Relaxed structures: Cr4VTe8

In Cr4VTe8, one Te atom in 16 (3-fold site) was replaced by Se or Bi. All runs used one cell of 26 atoms, in which the atoms and the lattice relaxed.

Cr4VTe8 (P-3m1), spin-polarized, relaxed in r2SCAN:
{"group": "P-3m1", "cell": {"a": 7.902, "c": 6.232}, "sites": [["Cr", "1a", 0, 0, 0], ["Cr", "3f", 0, 0.5, 0.5], ["Te", "2d", "1/3", "2/3", 0.7374], ["Te", "6i", 0.1674, 0.3347, 0.2523], ["V", "1b", 0, 0, 0.5]]}

Cr4VTe8 (P-3m1), spin-polarized, relaxed in HSE06:
{"group": "P-3m1", "cell": {"a": 7.858, "c": 6.292}, "sites": [["Cr", "1a", 0, 0, 0], ["Cr", "3f", 0, 0.5, 0.5], ["Te", "2d", "1/3", "2/3", 0.7377], ["Te", "6i", 0.1678, 0.3357, 0.252], ["V", "1b", 0, 0, 0.5]]}

Se substituting for Te (3-fold site) in Cr4VTe8 (P-3m1), 1 in 16, spin-polarized, relaxed in r2SCAN:
{"group": "P3m1", "cell": {"a": 7.864, "c": 12.48}, "sites": [["Cr", "1b", "1/3", "2/3", 0.0002], ["Cr", "1b", "1/3", "2/3", 0.5], ["Cr", "3d", 0.3227, 0.1614, 0.2467], ["Cr", "3d", 0.3331, 0.1666, 0.7502], ["Se", "1a", 0, 0, 0.1468], ["Te", "1a", 0, 0, 0.6307], ["Te", "1c", "2/3", "1/3", 0.3607], ["Te", "1c", "2/3", "1/3", 0.8694], ["Te", "3d", 0.1654, 0.3308, 0.8752], ["Te", "3d", 0.166, 0.332, 0.3744], ["Te", "3d", 0.5008, 0.0015, 0.1251], ["Te", "3d", 0.5011, 0.0022, 0.6259], ["V", "1b", "1/3", "2/3", 0.2488], ["V", "1b", "1/3", "2/3", 0.7507]]}

Se substituting for Te (3-fold site) in Cr4VTe8 (P-3m1), 1 in 16, spin-polarized, relaxed in PBEsol:
{"group": "P3m1", "cell": {"a": 7.716, "c": 11.816}, "sites": [["Cr", "1b", "1/3", "2/3", 0.5003], ["Cr", "1b", "1/3", "2/3", 0], ["Cr", "3d", 0.322, 0.161, 0.2467], ["Cr", "3d", 0.3331, 0.1666, 0.7501], ["Se", "1a", 0, 0, 0.1404], ["Te", "1a", 0, 0, 0.6249], ["Te", "1c", "2/3", "1/3", 0.3662], ["Te", "1c", "2/3", "1/3", 0.875], ["Te", "3d", 0.1644, 0.3287, 0.8786], ["Te", "3d", 0.1649, 0.3298, 0.3785], ["Te", "3d", 0.5022, 0.0044, 0.1218], ["Te", "3d", 0.5024, 0.0047, 0.6221], ["V", "1b", "1/3", "2/3", 0.249], ["V", "1b", "1/3", "2/3", 0.7506]]}

Se substituting for Te (3-fold site) in Cr4VTe8 (P-3m1), 1 in 16, spin-polarized, relaxed in HSE06:
{"group": "P3m1", "cell": {"a": 7.834, "c": 12.561}, "sites": [["Cr", "1b", "1/3", "2/3", 0.0006], ["Cr", "1b", "1/3", "2/3", 0.4993], ["Cr", "3d", 0.3236, 0.1618, 0.247], ["Cr", "3d", 0.3332, 0.1666, 0.7501], ["Se", "1a", 0, 0, 0.1486], ["Te", "1a", 0, 0, 0.63], ["Te", "1c", "2/3", "1/3", 0.3603], ["Te", "1c", "2/3", "1/3", 0.8698], ["Te", "3d", 0.1651, 0.3302, 0.3747], ["Te", "3d", 0.1652, 0.3304, 0.875], ["Te", "3d", 0.5014, 0.0029, 0.1251], ["Te", "3d", 0.5015, 0.0031, 0.6253], ["V", "1b", "1/3", "2/3", 0.2494], ["V", "1b", "1/3", "2/3", 0.7502]]}

Bi substituting for Te (3-fold site) in Cr4VTe8 (P-3m1), 1 in 16, spin-polarized, relaxed in r2SCAN:
{"group": "P3m1", "cell": {"a": 7.927, "c": 12.392}, "sites": [["Bi", "1a", 0, 0, 0.125], ["Cr", "1b", "1/3", "2/3", 0.4988], ["Cr", "1b", "1/3", "2/3", 0.9984], ["Cr", "3d", 0.3327, 0.1664, 0.75], ["Cr", "3d", 0.3498, 0.1749, 0.2524], ["Te", "1a", 0, 0, 0.6308], ["Te", "1c", "2/3", "1/3", 0.3793], ["Te", "1c", "2/3", "1/3", 0.8683], ["Te", "3d", 0.0007, 0.5004, 0.6276], ["Te", "3d", 0.1635, 0.327, 0.877], ["Te", "3d", 0.1642, 0.3285, 0.3684], ["Te", "3d", 0.5013, 0.0026, 0.1244], ["V", "1b", "1/3", "2/3", 0.2488], ["V", "1b", "1/3", "2/3", 0.7512]]}

Bi substituting for Te (3-fold site) in Cr4VTe8 (P-3m1), 1 in 16, spin-polarized, relaxed in PBEsol:
{"group": "P3m1", "cell": {"a": 7.723, "c": 11.812}, "sites": [["Bi", "1a", 0, 0, 0.1162], ["Cr", "1b", "1/3", "2/3", 0.4996], ["Cr", "1b", "1/3", "2/3", 0.9987], ["Cr", "3d", 0.3329, 0.1664, 0.7495], ["Cr", "3d", 0.3438, 0.1719, 0.2525], ["Te", "1a", 0, 0, 0.6241], ["Te", "1c", "2/3", "1/3", 0.3827], ["Te", "1c", "2/3", "1/3", 0.8745], ["Te", "3d", 0.1628, 0.3257, 0.8796], ["Te", "3d", 0.164, 0.3281, 0.3754], ["Te", "3d", 0.501, 0.0021, 0.6229], ["Te", "3d", 0.502, 0.004, 0.1213], ["V", "1b", "1/3", "2/3", 0.2499], ["V", "1b", "1/3", "2/3", 0.7512]]}

Bi substituting for Te (3-fold site) in Cr4VTe8 (P-3m1), 1 in 16, spin-polarized, relaxed in HSE06:
{"group": "P3m1", "cell": {"a": 7.896, "c": 12.469}, "sites": [["Bi", "1a", 0, 0, 0.1128], ["Cr", "1b", "1/3", "2/3", 0.5], ["Cr", "1b", "1/3", "2/3", 0.9978], ["Cr", "3d", 0.3325, 0.1662, 0.7509], ["Cr", "3d", 0.3478, 0.1739, 0.2526], ["Te", "1a", 0, 0, 0.6325], ["Te", "1c", "2/3", "1/3", 0.3789], ["Te", "1c", "2/3", "1/3", 0.8679], ["Te", "3d", 0.1619, 0.3238, 0.8782], ["Te", "3d", 0.164, 0.328, 0.369], ["Te", "3d", 0.5003, 0.0005, 0.6291], ["Te", "3d", 0.5015, 0.0031, 0.1235], ["V", "1b", "1/3", "2/3", 0.2485], ["V", "1b", "1/3", "2/3", 0.7519]]}
